Relaxed surfaces of HfTi3C4 (R-3m)

Miller indices refer to the conventional cell with roughly a = 3.1 Å, c = 30.4 Å. A slab's termination, or an adsorbate's site, needn't be the most stable one. Unless it was free, the lattice is the bulk crystal's, which may come from another functional.

A (01-18) slab (20 C, 5 Hf and 15 Ti atoms), relaxed in PBEsol:
40
Lattice="3.1003 0 0 0 12.3647 0 0 0 23.8786" pbc="T T F"
C 0 2.944 7.434
Hf 1.55 4.619 7.51
C 0 6.25 7.525
Ti 1.55 1.401 7.621
C 0 9.239 7.621
C 0 12.247 7.576
Ti 1.55 7.738 7.711
Ti 1.55 10.735 7.718
C 1.55 1.403 9.686
Hf 0 3.045 9.72
C 1.55 4.669 9.723
Ti 0 6.174 9.773
C 1.55 7.692 9.775
Ti 0 9.21 9.814
C 1.55 10.726 9.782
Ti 0 12.244 9.766
Hf 1.55 1.482 11.939
Ti 1.55 4.63 11.931
C 0 6.146 11.923
Ti 1.55 7.664 11.939
Ti 1.55 10.698 11.948
C 0 12.215 11.914
C 0 3.114 11.964
C 0 9.182 11.955
Ti 0 3.085 14.113
C 1.55 4.602 14.097
Ti 0 6.118 14.065
C 1.55 7.637 14.103
Ti 0 9.154 14.106
C 1.55 1.561 14.193
C 1.55 10.66 14.156
Hf 0 12.283 14.159
Ti 1.55 4.594 16.16
Ti 1.55 7.591 16.168
Ti 1.55 1.563 16.258
C 0 3.081 16.302
C 0 6.089 16.257
C 0 0.02 16.445
C 0 9.079 16.354
Hf 1.55 10.71 16.368
